Relaxed point defects in Zn3MoN4 (Pmn21)

Each is one defect in a periodic cell, named by the atoms that it adds and removes. Nearby atoms may have rearranged, and its site needn't be the most stable one. Unless it was free, the lattice is the bulk crystal's, which may come from another functional.

Ga in place of one Zn atom (GaMo8N32Zn23, charge +1), relaxed in r2SCAN:
64
Lattice="6.4994 5.6224 -5.2961 6.4994 -5.6224 -5.2961 -6.4994 5.6224 -5.2961" pbc="T T T"
Mo 6.505 4.672 -13.248
N 4.978 3.796 -12.629
N 8.027 3.79 -12.636
N 3.254 6.579 -12.451
Zn 6.507 0.937 -10.584
Mo 3.254 0.951 -10.585
Mo 9.745 0.95 -10.598
Zn 1.63 3.758 -10.595
Zn 4.864 3.758 -10.597
Zn 8.125 3.753 -10.598
Zn 0.002 6.567 -10.592
Mo 3.249 6.572 -10.596
Zn 1.636 9.371 -10.61
N 4.782 1.827 -9.981
N 8.214 1.838 -9.98
N 3.245 4.814 -9.974
N 1.714 7.459 -9.981
N 1.698 1.841 -9.893
N -0.015 4.666 -9.79
N 6.497 4.667 -9.807
N 0.005 10.274 -9.793
Zn -1.628 1.867 -7.956
Zn 8.113 1.862 -7.95
Zn 1.62 7.486 -7.958
Mo 6.495 -0.956 -7.948
Zn 3.253 -0.945 -7.946
Zn 9.742 -0.944 -7.943
Ga 1.617 1.87 -7.938
Zn 4.889 1.866 -7.949
Mo -0.01 4.665 -7.948
Zn 3.256 4.678 -7.943
Mo 6.497 4.668 -7.949
Zn -1.613 7.491 -7.947
N 4.956 -1.833 -7.331
N 8.029 -1.839 -7.319
N 6.491 0.798 -7.325
N 0.055 0.858 -7.341
N 1.544 3.715 -7.34
N -1.541 3.796 -7.338
N 4.967 3.781 -7.329
N 8.031 3.785 -7.336
N 0.003 6.411 -7.326
N 3.191 0.995 -7.194
N 3.243 6.573 -7.157
N -3.249 6.586 -7.134
Zn 6.489 -4.677 -5.295
Zn 4.859 -1.871 -5.307
Zn -0.009 0.941 -5.279
Mo 3.24 0.959 -5.294
Zn -1.632 3.754 -5.303
Zn 1.64 3.76 -5.29
Zn 4.86 3.756 -5.304
N 4.78 -3.786 -4.685
N 3.246 -0.791 -4.687
N -1.717 1.838 -4.685
N 1.724 1.831 -4.671
N 4.773 1.829 -4.682
N -3.248 4.826 -4.683
N 3.25 4.817 -4.677
N 0.002 4.657 -4.508
Zn 3.235 -0.941 -2.651
Zn -1.62 1.865 -2.654
Zn 1.606 1.869 -2.634
N 0 0.8 -2.022

Ga in place of one Zn atom (GaMo8N32Zn23, charge -1), loosely relaxed in r2SCAN:
64
Lattice="6.4994 5.6224 -5.2961 6.4994 -5.6224 -5.2961 -6.4994 5.6224 -5.2961" pbc="T T T"
Mo 6.48 4.673 -13.259
N 4.953 3.801 -12.622
N 8.019 3.806 -12.605
N 3.244 6.59 -12.449
Zn 6.503 0.947 -10.585
Zn -0.001 0.955 -10.586
Mo 3.251 0.955 -10.58
Mo 9.743 0.964 -10.6
Zn 1.636 3.756 -10.601
Zn 4.861 3.762 -10.594
Zn 8.125 3.77 -10.586
Zn 0.02 6.573 -10.589
Mo 3.254 6.583 -10.586
Zn 1.637 9.385 -10.597
N 4.788 1.839 -9.97
N 8.211 1.843 -9.972
N 3.243 4.818 -9.974
N 1.72 7.479 -9.966
N 1.702 1.845 -9.894
N 0.003 4.669 -9.832
N 6.488 4.68 -9.801
N -0.002 10.29 -9.817
Mo -0.015 4.696 -7.969
Zn 3.238 -0.924 -7.916
Mo 6.495 -0.948 -7.937
Zn 9.735 -0.93 -7.949
Zn -1.643 1.889 -7.948
Ga 1.61 1.886 -7.907
Zn 4.871 1.865 -7.935
Zn 8.106 1.873 -7.944
Zn -3.25 4.683 -7.919
Zn 3.254 4.7 -7.946
Mo 6.496 4.683 -7.942
Zn -1.616 7.498 -7.944
Zn 1.603 7.512 -7.946
N 0.016 0.86 -7.36
N 1.546 3.77 -7.355
N 4.944 -1.821 -7.326
N 8.038 -1.838 -7.323
N 6.489 0.822 -7.322
N -1.539 3.803 -7.309
N 4.961 3.794 -7.333
N 8.03 3.796 -7.321
N -0.004 6.452 -7.314
N 3.19 1.005 -7.171
N 3.241 6.597 -7.162
N -3.247 6.589 -7.147
Zn 4.862 -1.862 -5.296
Mo 3.29 0.933 -5.261
Zn 0.014 0.958 -5.301
Zn -1.619 3.758 -5.295
Zn 1.625 3.756 -5.311
Zn 4.858 3.765 -5.304
N 4.784 -3.787 -4.681
N 3.234 -0.834 -4.651
N -1.706 1.839 -4.672
N 1.717 1.845 -4.704
N 4.813 1.854 -4.676
N -3.254 4.825 -4.666
N 3.239 4.828 -4.682
N 0.007 4.677 -4.495
Zn -1.612 1.88 -2.65
Zn 1.627 1.875 -2.679
N 0.006 0.82 -2.02

Ga in place of one Zn atom (GaMo8N32Zn23, atomic moments summing to 0.9 μB), relaxed in r2SCAN:
64
Lattice="6.4994 5.6224 -5.2961 6.4994 -5.6224 -5.2961 -6.4994 5.6224 -5.2961" pbc="T T T"
Mo 6.491 4.674 -13.253
N 4.963 3.801 -12.626
N 8.021 3.796 -12.625
N 3.249 6.584 -12.45
Zn 6.506 0.943 -10.592
Mo 3.249 0.953 -10.585
Mo 9.741 0.955 -10.599
Zn 1.632 3.759 -10.598
Zn 4.862 3.76 -10.596
Zn 8.124 3.76 -10.596
Zn 0.012 6.567 -10.586
Mo 3.25 6.576 -10.591
Zn 1.636 9.378 -10.606
N 4.782 1.831 -9.978
N 8.211 1.84 -9.974
N 3.244 4.815 -9.974
N 1.719 7.469 -9.974
N 1.698 1.842 -9.897
N -0.006 4.664 -9.82
N 6.492 4.674 -9.806
N 0.001 10.281 -9.804
Zn -1.637 1.881 -7.953
Mo -0.019 4.685 -7.961
Zn 1.609 7.493 -7.951
Mo 6.494 -0.952 -7.943
Zn 3.243 -0.938 -7.933
Zn 9.737 -0.936 -7.948
Ga 1.613 1.878 -7.928
Zn 4.881 1.865 -7.946
Zn 8.11 1.867 -7.946
Zn 3.247 4.683 -7.943
Mo 6.494 4.675 -7.948
Zn -1.618 7.494 -7.949
N 0.036 0.862 -7.354
N 4.95 -1.828 -7.332
N 8.031 -1.837 -7.322
N 6.489 0.808 -7.323
N 1.543 3.734 -7.347
N -1.55 3.799 -7.319
N 4.962 3.787 -7.335
N 8.027 3.791 -7.33
N -0.007 6.442 -7.32
N 3.19 1 -7.19
N 3.241 6.581 -7.159
N -3.255 6.589 -7.14
Zn 6.49 -4.673 -5.294
Zn 4.86 -1.865 -5.3
Mo 3.262 0.947 -5.283
Zn 0 0.951 -5.294
Zn -1.628 3.755 -5.301
Zn 1.632 3.758 -5.304
Zn 4.858 3.761 -5.306
N 4.779 -3.788 -4.684
N 3.236 -0.814 -4.675
N -1.714 1.836 -4.679
N 1.717 1.837 -4.685
N 4.793 1.842 -4.685
N -3.253 4.828 -4.675
N 3.243 4.821 -4.681
N 0.003 4.668 -4.5
Zn -1.62 1.869 -2.652
Zn 1.61 1.872 -2.657
Zn 3.24 -0.941 -2.644
N 0 0.809 -2.021
